Relaxed structures from a DFT study of benzotriazole adsorbed on bare Si(100), with buckled dimers (p(2×2))

They can include metastable forms and reference structures, such as a clean host or a free molecule. Learned potentials proposed many of the starting structures, and made any amorphous part.

A slab (C6H21N3Si56), relaxed in r2SCAN+rVV10 with the first 32 atoms held:
86
Lattice="10.8715 0 0 0 10.8715 0 0 0 30" pbc="T T F"
H 0.814 0.797 5.007
H 6.227 0.815 5
H 1.92 1.904 5.007
H 7.338 1.927 5
H 3.515 3.532 5.007
H 8.969 3.509 5
H 4.622 4.638 5.007
H 10.08 4.62 5
H 6.25 6.233 5.007
H 0.791 6.251 5
H 7.356 7.339 5.007
H 1.903 7.362 5
H 3.533 8.945 5
H 8.951 8.968 5.007
H 4.644 10.056 5
H 10.057 10.074 5.007
Si 0 0 5.929
Si 5.436 0 5.929
Si 2.718 2.718 5.929
Si 8.154 2.718 5.929
Si 0 5.436 5.929
Si 5.436 5.436 5.929
Si 2.718 8.154 5.929
Si 8.154 8.154 5.929
Si 4.077 1.359 7.287
Si 9.513 1.359 7.287
Si 1.359 4.077 7.287
Si 6.795 4.077 7.287
Si 4.077 6.795 7.287
Si 9.513 6.795 7.287
Si 1.359 9.513 7.287
Si 6.795 9.513 7.287
Si 8.143 0.021 8.639
Si 5.471 2.708 8.645
Si 2.716 5.448 8.645
Si 8.176 5.388 8.642
Si 0.062 8.108 8.627
Si 5.391 8.191 8.639
Si 2.701 0 8.658
Si 10.829 2.749 8.654
Si 4.103 4.091 9.946
Si 6.779 6.781 9.868
Si 9.575 9.518 9.865
Si 1.304 1.371 9.963
Si 6.817 1.383 10.073
Si 9.491 4.056 10.127
Si 1.383 6.765 10.088
Si 4.038 9.525 10.08
Si 8.236 8.093 11.078
Si 2.721 2.724 11.247
Si 10.813 0.008 11.317
Si 5.465 5.463 11.29
Si 5.412 0.047 11.414
Si 0.015 5.416 11.488
Si 2.688 8.166 11.506
Si 8.157 2.673 11.578
Si 6.955 9.467 12.413
Si 9.521 6.937 12.668
Si 4.054 1.481 12.759
Si 1.346 3.918 12.782
Si 6.644 4.066 12.802
Si 4.159 6.811 12.812
Si 1.159 9.465 12.789
Si 9.551 1.224 12.917
Si 1.992 0.641 13.494
Si 3.412 4.705 13.536
Si 7.646 5.978 13.716
Si 6.111 7.787 13.749
Si 8.613 10.108 13.944
Si 0.444 2.221 14.193
Si 4.978 3.13 14.223
Si 10.408 8.499 14.22
H 6.623 10.66 15.391
C 6.665 8.474 15.507
C 7.372 9.878 15.541
N 7.99 6.277 15.561
C 7.66 7.511 16.03
H 5.813 8.508 16.199
N 8.989 5.75 16.251
C 8.114 10.11 16.803
C 8.547 7.806 17.045
H 8.282 0.275 17.079
N 9.286 6.678 17.164
C 8.678 9.138 17.562
H 10.093 6.513 17.745
H 9.286 9.361 18.427

A slab (C6H21N3Si56), relaxed in r2SCAN+rVV10 with the first 32 atoms held:
86
Lattice="10.8715 0 0 0 10.8715 0 0 0 30" pbc="T T F"
H 0.814 0.797 5.007
H 6.227 0.815 5
H 1.92 1.904 5.007
H 7.338 1.927 5
H 3.515 3.532 5.007
H 8.969 3.509 5
H 4.622 4.638 5.007
H 10.08 4.62 5
H 6.25 6.233 5.007
H 0.791 6.251 5
H 7.356 7.339 5.007
H 1.903 7.362 5
H 3.533 8.945 5
H 8.951 8.968 5.007
H 4.644 10.056 5
H 10.057 10.074 5.007
Si 0 0 5.929
Si 5.436 0 5.929
Si 2.718 2.718 5.929
Si 8.154 2.718 5.929
Si 0 5.436 5.929
Si 5.436 5.436 5.929
Si 2.718 8.154 5.929
Si 8.154 8.154 5.929
Si 4.077 1.359 7.287
Si 9.513 1.359 7.287
Si 1.359 4.077 7.287
Si 6.795 4.077 7.287
Si 4.077 6.795 7.287
Si 9.513 6.795 7.287
Si 1.359 9.513 7.287
Si 6.795 9.513 7.287
Si 2.698 0.004 8.649
Si 10.828 2.755 8.643
Si 8.178 5.389 8.639
Si 2.712 5.455 8.642
Si 0.055 8.108 8.643
Si 5.396 8.197 8.631
Si 8.145 0.004 8.65
Si 5.472 2.707 8.65
Si 1.288 1.366 9.944
Si 4.082 4.085 9.94
Si 6.781 6.786 9.859
Si 9.56 9.492 9.912
Si 6.832 1.382 10.074
Si 9.499 4.063 10.119
Si 1.391 6.769 10.099
Si 4.044 9.535 10.06
Si 2.687 2.734 11.227
Si 8.191 8.071 11.158
Si 10.801 0.013 11.309
Si 5.434 5.499 11.259
Si 5.405 0.06 11.401
Si 0.034 5.394 11.499
Si 2.698 8.195 11.491
Si 8.2 2.661 11.567
Si 6.888 9.461 12.458
Si 4.03 1.513 12.686
Si 6.707 4.118 12.724
Si 1.219 9.565 12.733
Si 1.311 3.863 12.812
Si 4.157 6.845 12.797
Si 9.637 6.948 12.76
Si 9.589 1.229 12.949
Si 3.359 4.753 13.474
Si 7.65 6.09 13.509
Si 2.149 0.565 13.782
Si 6.048 7.82 13.854
Si 8.577 10.107 13.935
Si 4.976 3.22 14.067
Si 10.485 8.603 14.2
Si 0.453 2.209 14.336
N 3.807 9.644 15.052
N 3.093 10.739 15.308
C 6.171 8.863 15.511
C 5.025 9.81 15.556
C 7.517 9.668 15.661
N 3.891 0.728 16.014
H 3.598 1.691 16.141
H 8.27 9.004 16.094
C 5.115 0.208 16.153
H 6.1 8.185 16.372
C 7.441 0.03 16.452
C 6.312 0.743 16.697
H 8.391 0.426 16.801
H 6.329 1.696 17.206

A slab (C6H21N3Si56), relaxed in r2SCAN+rVV10 with the first 32 atoms held:
86
Lattice="10.8715 0 0 0 10.8715 0 0 0 30" pbc="T T F"
H 0.814 0.797 5.007
H 6.227 0.815 5
H 1.92 1.904 5.007
H 7.338 1.927 5
H 3.515 3.532 5.007
H 8.969 3.509 5
H 4.622 4.638 5.007
H 10.08 4.62 5
H 6.25 6.233 5.007
H 0.791 6.251 5
H 7.356 7.339 5.007
H 1.903 7.362 5
H 3.533 8.945 5
H 8.951 8.968 5.007
H 4.644 10.056 5
H 10.057 10.074 5.007
Si 0 0 5.929
Si 5.436 0 5.929
Si 2.718 2.718 5.929
Si 8.154 2.718 5.929
Si 0 5.436 5.929
Si 5.436 5.436 5.929
Si 2.718 8.154 5.929
Si 8.154 8.154 5.929
Si 4.077 1.359 7.287
Si 9.513 1.359 7.287
Si 1.359 4.077 7.287
Si 6.795 4.077 7.287
Si 4.077 6.795 7.287
Si 9.513 6.795 7.287
Si 1.359 9.513 7.287
Si 6.795 9.513 7.287
Si 8.14 0.007 8.645
Si 5.479 2.674 8.647
Si 10.823 2.766 8.635
Si 8.166 5.425 8.643
Si 2.709 5.453 8.642
Si 0.043 8.111 8.648
Si 5.391 8.2 8.642
Si 2.728 10.862 8.645
Si 1.33 1.385 9.892
Si 4.096 4.066 9.903
Si 6.775 6.816 9.899
Si 9.528 9.493 9.911
Si 6.812 1.33 10.101
Si 9.495 4.098 10.096
Si 1.388 6.779 10.102
Si 4.058 9.531 10.099
Si 2.711 2.731 11.206
Si 5.442 5.442 11.231
Si 8.147 8.146 11.238
Si 0 10.87 11.218
Si 8.168 2.7 11.495
Si 0.018 5.426 11.5
Si 2.72 8.164 11.517
Si 5.425 10.87 11.516
Si 4.018 1.514 12.707
Si 6.66 4.054 12.741
Si 1.224 9.57 12.729
Si 9.68 1.362 12.762
Si 1.347 3.904 12.767
Si 4.223 6.789 12.767
Si 9.547 6.94 12.755
Si 6.793 9.362 12.775
Si 3.409 4.719 13.468
Si 7.518 6.081 13.484
Si 8.867 10.175 13.473
Si 2.1 0.623 13.772
Si 4.981 3.144 14.161
Si 5.933 7.644 14.2
Si 10.452 8.62 14.179
Si 0.422 2.283 14.264
N 3.502 9.701 15.254
N 2.885 10.852 15.365
H 4.927 8.766 16.257
N 4.268 9.558 16.314
C 3.259 0.612 16.53
H 2.189 2.49 16.606
C 2.908 1.841 17.09
C 4.185 10.63 17.152
C 3.515 2.16 18.287
C 4.805 0.088 18.356
H 3.278 3.103 18.762
H 5.525 10.304 18.828
C 4.448 1.303 18.905
H 4.901 1.612 19.838
